Relaxed structures from a DFT study of interstitial H at the Σ3 (112)[1-10] symmetric tilt grain boundary in L12 Al3Sc

They can include metastable forms and reference structures, such as a clean host or a free molecule. Learned potentials proposed many of the starting structures, and made any amorphous part.

A bicrystal and its third vector (Al180HSc60), relaxed in r2SCAN:
241
Lattice="11.5587 7.0782 0.0005 -11.5587 7.0782 -0.0058 0.007 -0.0096 25.6056" pbc="T T T"
Sc 0.001 2.246 0.123
Sc 0.001 9.326 0.12
Al -7.165 4.613 0.355
Al -4.392 4.614 0.356
Al 4.394 4.614 0.355
Al 7.167 4.612 0.355
Al -1.482 4.699 0.415
Al 1.482 4.701 0.415
Al -1.481 11.777 0.411
Al 1.483 11.777 0.416
Sc -2.956 2.212 0.856
Sc 2.958 2.213 0.855
Al -5.778 9.198 0.859
Al 5.78 9.199 0.865
Sc -2.954 9.29 0.855
Sc 2.957 9.291 0.858
Al -10.169 7.023 1.824
Al -1.388 7.023 1.825
Al 1.39 7.024 1.824
Al 10.171 7.023 1.824
Al -7.183 6.944 1.86
Al -4.375 6.945 1.862
Al 4.377 6.945 1.86
Al 7.184 6.944 1.86
Al -2.899 4.572 2.742
Al 2.901 4.573 2.741
Al -2.898 11.65 2.739
Al 2.9 11.65 2.745
Sc -5.779 4.563 2.774
Sc 0.001 4.614 2.777
Sc 5.781 4.563 2.774
Sc 0.001 11.692 2.777
Al -1.425 2.221 3.404
Al 1.425 2.221 3.405
Al -1.424 9.3 3.405
Al 1.426 9.301 3.409
Al -7.223 9.281 3.463
Al -4.334 9.282 3.465
Al 4.336 9.281 3.469
Al 7.225 9.281 3.469
Al 0.001 6.983 4.349
Al 0.001 14.059 4.349
Sc -8.674 6.967 4.353
Al -5.78 6.963 4.353
Sc -2.885 6.967 4.354
Sc 2.885 6.967 4.351
Al 5.781 6.964 4.351
Sc 8.676 6.967 4.353
Al -7.226 4.611 5.227
Al -4.335 4.611 5.224
Al -1.45 4.619 5.212
Al 1.444 4.621 5.213
Al 4.335 4.61 5.22
Al 7.227 4.61 5.226
Al -1.445 11.699 5.214
Al 1.447 11.699 5.22
Al 2.882 2.249 5.982
Al -2.883 2.252 5.982
Sc -0.002 2.255 5.967
Sc -5.78 9.316 5.994
Al -2.883 9.331 5.98
Sc 0.001 9.337 5.973
Al 2.884 9.332 5.984
Sc 5.781 9.316 5.998
Al -10.117 6.965 6.864
Al -7.232 6.955 6.858
Al -4.33 6.955 6.857
Al -1.441 6.966 6.863
Al 1.442 6.972 6.859
Al 4.332 6.955 6.852
Al 7.232 6.951 6.856
Al 10.119 6.964 6.865
Al -5.779 4.593 7.749
Al -0.004 4.618 7.722
Sc 2.897 4.608 7.73
Al 5.782 4.593 7.744
Al 0.002 11.693 7.743
Sc -2.898 4.607 7.75
Sc -2.89 11.684 7.755
Sc 2.894 11.688 7.762
Al -1.433 2.245 8.474
Al 1.433 2.241 8.468
Al -7.231 9.302 8.472
Al -4.33 9.298 8.466
Al -1.432 9.322 8.469
Al 1.437 9.322 8.475
Al 4.332 9.295 8.469
Al 7.23 9.296 8.469
Sc 5.781 6.946 9.336
Sc -5.779 6.951 9.334
Al -8.654 6.964 9.387
Al -2.904 6.953 9.376
Sc -0.003 6.981 9.398
Al 2.905 6.951 9.371
Al 8.658 6.951 9.381
Sc 0.003 14.049 9.398
Al 1.432 4.679 10.219
Al -1.506 4.687 10.349
Al 4.356 4.658 10.429
Al -1.487 11.765 10.358
Al 1.5 11.766 10.365
Al -7.197 4.661 10.479
Al -4.361 4.656 10.464
Al 7.204 4.656 10.477
Sc 2.892 9.347 10.849
Sc -2.877 9.35 10.844
Sc -2.888 2.27 10.851
Al -0.014 2.318 10.933
Sc 2.868 2.299 10.866
Al -5.779 9.325 10.889
Al 5.783 9.323 10.892
Al 0.008 9.418 10.946
Al -9.987 7.02 11.906
Al -7.204 6.985 11.909
Al -4.344 6.977 11.908
Al -1.558 7.026 11.906
Al 1.578 7.02 11.898
Al 4.354 6.962 11.915
Al 7.212 6.973 11.917
Al 10.004 7.025 11.91
H 1.778 3.976 12.466
Sc 0.033 4.796 12.87
Sc 0.012 11.893 12.917
Al -1.462 2.372 13.224
Al -1.471 9.442 13.216
Al 1.492 9.436 13.22
Al -7.145 9.524 13.167
Al -4.382 9.529 13.155
Al 4.402 9.521 13.162
Al 7.171 9.525 13.165
Al 1.468 2.331 13.264
Sc -2.944 4.846 13.652
Sc 2.984 4.84 13.723
Al -5.769 4.943 13.668
Al 5.807 4.939 13.691
Sc -2.938 11.93 13.66
Sc 2.968 11.927 13.659
Al -10.163 7.09 14.641
Al -1.376 7.108 14.616
Al 1.403 7.106 14.625
Al 10.182 7.119 14.632
Al -7.168 7.194 14.662
Al -4.358 7.194 14.657
Al 4.399 7.202 14.672
Al 7.201 7.195 14.673
Al -2.883 9.566 15.546
Al 2.913 9.566 15.549
Sc 0.007 2.436 15.605
Al -2.887 2.489 15.55
Al 2.912 2.485 15.558
Sc 0.014 9.515 15.583
Sc -5.759 9.575 15.584
Sc 5.793 9.578 15.584
Al -1.414 4.834 16.218
Al 1.437 4.832 16.236
Al -1.408 11.914 16.213
Al 1.442 11.908 16.222
Al -7.21 4.857 16.275
Al -4.322 4.858 16.274
Al 4.356 4.852 16.303
Al 7.243 4.858 16.281
Al 0.014 0.072 17.168
Sc -8.66 7.171 17.156
Al -5.764 7.175 17.157
Sc -2.869 7.169 17.153
Al 0.014 7.152 17.159
Sc 2.898 7.168 17.158
Al 5.797 7.176 17.164
Sc 8.691 7.172 17.165
Al -1.435 2.435 18.036
Al 1.461 2.435 18.039
Al -7.208 9.527 18.036
Al -4.315 9.526 18.031
Al -1.43 9.513 18.021
Al 1.461 9.512 18.027
Al 4.347 9.526 18.034
Al 7.24 9.527 18.036
Sc -5.765 4.822 18.804
Al -2.869 4.807 18.792
Sc 0.013 4.799 18.784
Al 2.898 4.807 18.8
Sc 5.798 4.822 18.811
Al -2.866 11.884 18.79
Sc 0.015 11.876 18.784
Al 2.897 11.884 18.792
Al -10.103 7.17 19.67
Al -7.217 7.182 19.661
Al -4.313 7.184 19.659
Al -1.427 7.171 19.667
Al 1.456 7.17 19.674
Al 4.342 7.184 19.666
Al 7.247 7.185 19.668
Al 10.133 7.17 19.677
Al 0.015 2.441 20.554
Sc 2.908 2.45 20.573
Sc -2.879 2.452 20.571
Al -5.764 9.546 20.554
Sc -2.877 9.529 20.564
Al 0.015 9.519 20.551
Sc 2.907 9.529 20.568
Al 5.794 9.546 20.557
Al -7.214 4.839 21.274
Al -4.316 4.84 21.274
Al -1.419 4.815 21.282
Al 1.448 4.815 21.282
Al 4.345 4.84 21.277
Al 7.245 4.839 21.277
Al -1.418 11.892 21.277
Al 1.448 11.892 21.282
Sc -5.764 7.188 22.137
Sc 5.795 7.188 22.142
Sc 0.015 0.077 22.211
Al -8.641 7.18 22.183
Al -2.887 7.182 22.182
Sc 0.015 7.156 22.209
Al 2.917 7.181 22.186
Al 8.672 7.181 22.188
Al -1.479 2.364 23.176
Al 1.51 2.363 23.177
Al -1.479 9.442 23.169
Al 1.509 9.442 23.174
Al -7.184 9.476 23.279
Al -4.344 9.475 23.282
Al 4.374 9.475 23.286
Al 7.213 9.475 23.286
Sc -2.868 11.86 23.648
Al 0.014 4.712 23.75
Al -5.764 4.813 23.694
Sc -2.869 4.782 23.652
Sc 2.898 4.782 23.653
Al 5.794 4.814 23.695
Sc 2.899 11.86 23.654
Al 0.015 11.79 23.75
Al -9.984 7.104 24.708
Al -7.194 7.15 24.709
Al -4.334 7.149 24.71
Al -1.545 7.105 24.708
Al 1.575 7.105 24.713
Al 7.224 7.15 24.714
Al 10.014 7.104 24.714
Al 4.364 7.15 24.714

A bicrystal and its third vector (Al90HSc30), relaxed in r2SCAN:
121
Lattice="11.5587 0 0.0064 0 7.0782 -0.0054 0.0143 -0.0197 25.6405" pbc="T T T"
Sc -0.001 2.246 0.127
Al 4.392 4.618 0.358
Al 7.166 4.616 0.359
Al 1.48 4.7 0.417
Al 10.077 4.698 0.418
Al 5.779 2.13 0.871
Sc 2.958 2.216 0.854
Sc 8.6 2.215 0.858
Al 1.388 7.026 1.825
Al 10.169 7.024 1.826
Al 4.375 6.949 1.861
Al 7.183 6.949 1.864
Al 2.899 4.58 2.743
Al 8.658 4.58 2.746
Sc 5.778 4.569 2.778
Sc 11.559 4.616 2.786
Al 1.424 2.225 3.405
Al 10.133 2.224 3.406
Al 4.335 2.208 3.471
Al 7.223 2.209 3.473
Sc 2.884 6.973 4.357
Al 5.779 6.97 4.358
Sc 8.673 6.973 4.36
Al 11.558 6.985 4.359
Al 1.444 4.626 5.219
Al 4.333 4.617 5.227
Al 7.223 4.617 5.23
Al 10.107 4.624 5.218
Sc 5.778 2.244 6.005
Al 2.882 2.255 5.991
Al 8.672 2.257 5.991
Sc 11.556 2.26 5.979
Al 1.441 6.976 6.864
Al 4.329 6.963 6.862
Al 7.227 6.958 6.865
Al 10.117 6.969 6.87
Sc 2.896 4.616 7.741
Al 11.556 4.621 7.737
Al 5.78 4.601 7.752
Sc 8.662 4.611 7.76
Al 1.435 2.246 8.48
Al 4.328 2.228 8.49
Al 7.226 2.225 8.484
Al 10.125 2.251 8.487
Sc 5.779 6.953 9.346
Al 2.905 6.967 9.389
Al 8.654 6.955 9.388
Sc 11.556 6.976 9.409
Al 1.435 4.679 10.233
Al 4.355 4.663 10.44
Al 10.057 4.685 10.362
Al 7.199 4.655 10.473
Al 5.78 2.25 10.913
Sc 2.873 2.299 10.884
Sc 8.674 2.271 10.868
Al 11.548 2.315 10.955
Al 1.588 7.014 11.911
Al 4.358 6.964 11.931
Al 7.216 6.968 11.93
Al 10.003 7.024 11.924
H 1.785 3.955 12.479
Sc 0.045 4.786 12.887
Al 4.42 2.423 13.196
Al 7.181 2.434 13.187
Al 10.107 2.365 13.245
Al 1.473 2.313 13.284
Sc 2.996 4.823 13.735
Sc 8.63 4.836 13.671
Al 5.817 4.919 13.716
Al 10.193 0.02 14.644
Al 4.412 0.105 14.695
Al 7.217 0.101 14.691
Al 1.41 7.065 14.658
Sc 0.021 2.413 15.629
Al 2.925 2.464 15.579
Sc 5.812 2.48 15.618
Al 8.687 2.468 15.575
Al 10.16 4.816 16.243
Al 1.453 4.808 16.263
Al 4.369 4.835 16.325
Al 7.255 4.842 16.303
Al 0.027 0.051 17.197
Sc 2.912 0.071 17.188
Al 5.811 0.08 17.193
Sc 8.704 0.073 17.19
Al 1.475 2.412 18.066
Al 4.364 2.428 18.069
Al 7.257 2.428 18.067
Al 10.138 2.414 18.063
Sc 0.027 4.777 18.814
Al 2.912 4.786 18.83
Sc 5.81 4.802 18.838
Al 8.704 4.787 18.825
Al 1.469 0.071 19.706
Al 4.356 0.084 19.697
Al 7.26 0.086 19.698
Al 10.146 0.071 19.706
Al 0.028 2.419 20.585
Sc 2.922 2.429 20.603
Al 5.808 2.446 20.591
Sc 8.694 2.431 20.603
Al 1.461 4.792 21.317
Al 4.359 4.817 21.31
Al 7.257 4.818 21.311
Al 10.155 4.793 21.317
Sc 0.029 0.057 22.241
Al 2.931 0.081 22.22
Sc 5.808 0.088 22.175
Al 8.685 0.082 22.221
Al 1.523 2.343 23.211
Al 10.094 2.344 23.21
Al 4.388 2.378 23.313
Al 7.227 2.378 23.318
Sc 2.913 4.762 23.689
Al 5.808 4.793 23.729
Sc 8.703 4.762 23.689
Al 0.028 4.693 23.785
Al 1.591 0.008 24.749
Al 10.025 0.007 24.749
Al 4.378 0.054 24.749
Al 7.238 0.052 24.751
